Relaxed point defects in Ga2SbAs (I-42d)

Each is one defect in a periodic cell, named by the atoms that it adds and removes. Nearby atoms may have rearranged, and its site needn't be the most stable one. Unless it was free, the lattice is the bulk crystal's, which may come from another functional.

Ga in place of one As atom (As23Ga49Sb24, charge -2), relaxed in r2SCAN+rVV10:
96
Lattice="-8.8193 -8.8193 -5.8584 8.8193 -8.8193 -5.8584 5.8796 -5.8796 11.7168" pbc="T T T"
Sb -0.004 -17.625 -11.698
Ga 1.616 -16.158 -10.225
Sb -0.037 -14.71 -8.774
Ga 1.445 -18.877 -7.295
Ga -4.423 -13.076 -7.306
Ga 1.471 -13.122 -7.318
As -0.006 -11.78 -5.862
As 5.906 -11.739 -5.857
Sb 2.914 -8.85 -5.859
Sb 2.943 -14.704 -5.815
Ga 4.517 -19.114 -4.394
Ga 1.234 -16.196 -4.436
Ga -1.334 -13.257 -4.396
Ga 4.572 -13.221 -4.42
Ga -4.539 -10.284 -4.418
Ga 1.315 -10.322 -4.385
Ga 7.212 -10.285 -4.362
Ga -1.33 -7.353 -4.392
Ga 4.531 -7.364 -4.423
As -5.855 -8.84 -2.961
As 5.852 -8.795 -2.954
Sb 2.928 -17.604 -2.941
As 0.013 -14.679 -2.906
As 5.882 -14.69 -2.932
Sb -2.946 -11.772 -2.933
Sb 2.944 -11.774 -2.918
Sb 8.855 -11.755 -2.917
As -0.006 -8.834 -2.93
Sb -2.951 -5.888 -2.927
Sb 2.936 -5.881 -2.931
Ga 4.405 -21.902 -1.461
Ga -1.473 -16.034 -1.495
Ga 4.413 -16.029 -1.474
Ga 7.344 -13.349 -1.471
Ga -1.489 -10.145 -1.462
Ga 4.432 -10.15 -1.472
Ga -4.442 -7.496 -1.465
Ga 1.471 -7.511 -1.472
Ga -1.474 -4.266 -1.47
Ga 1.45 -13.364 -1.446
Ga 7.37 -7.584 -1.428
Sb 5.89 -17.625 0.001
As 2.917 -14.719 -0.004
As 8.821 -14.68 -0.001
Sb 5.878 -11.761 0.036
Sb -0.007 -11.74 0.023
As -2.961 -8.823 0.001
As 2.953 -8.82 -0.004
Ga 8.819 -8.824 -0.006
Sb -0.002 -5.896 -0.015
Sb 5.878 -5.882 -0.04
As 2.919 -2.93 -0.002
Ga 4.24 -13.234 1.431
Ga 7.576 -10.266 1.424
Ga 4.281 -19.113 1.454
Ga 1.603 -16.191 1.458
Ga 7.514 -16.167 1.461
Ga -1.628 -13.23 1.465
Ga 10.144 -13.198 1.46
Ga 1.619 -10.272 1.47
Ga -1.629 -7.351 1.456
Ga 4.289 -7.343 1.462
Ga 1.596 -4.417 1.461
As 2.937 -17.653 2.926
As 8.812 -17.647 2.943
Sb -0.005 -14.703 2.929
Sb 5.872 -14.699 2.906
Sb 11.751 -14.694 2.925
As -2.949 -11.755 2.929
As 2.941 -11.757 2.928
Sb 5.883 -8.854 2.914
Sb -0.003 -8.808 2.935
As 2.947 -5.879 2.924
As 8.795 -11.783 2.956
Ga 4.424 -16.327 4.374
Ga 10.294 -16.324 4.392
Ga 1.469 -13.08 4.391
Ga 7.343 -13.107 4.397
Ga -1.474 -10.436 4.391
Ga 4.405 -10.416 4.394
Ga 10.298 -10.44 4.362
Ga 1.47 -7.186 4.396
Ga 4.411 -4.568 4.414
Sb 2.958 -14.705 5.837
Sb 8.813 -8.834 5.843
Sb 2.935 -2.937 5.818
As -0.003 -11.761 5.859
As 5.869 -11.766 5.855
As 11.749 -11.757 5.854
Sb 2.929 -8.816 5.87
As 5.895 -5.9 5.854
Ga 1.314 -10.286 7.326
Ga 7.2 -10.295 7.314
Ga 4.556 -7.345 7.326
As 5.881 -8.821 8.787
Ga 7.33 -7.48 10.26
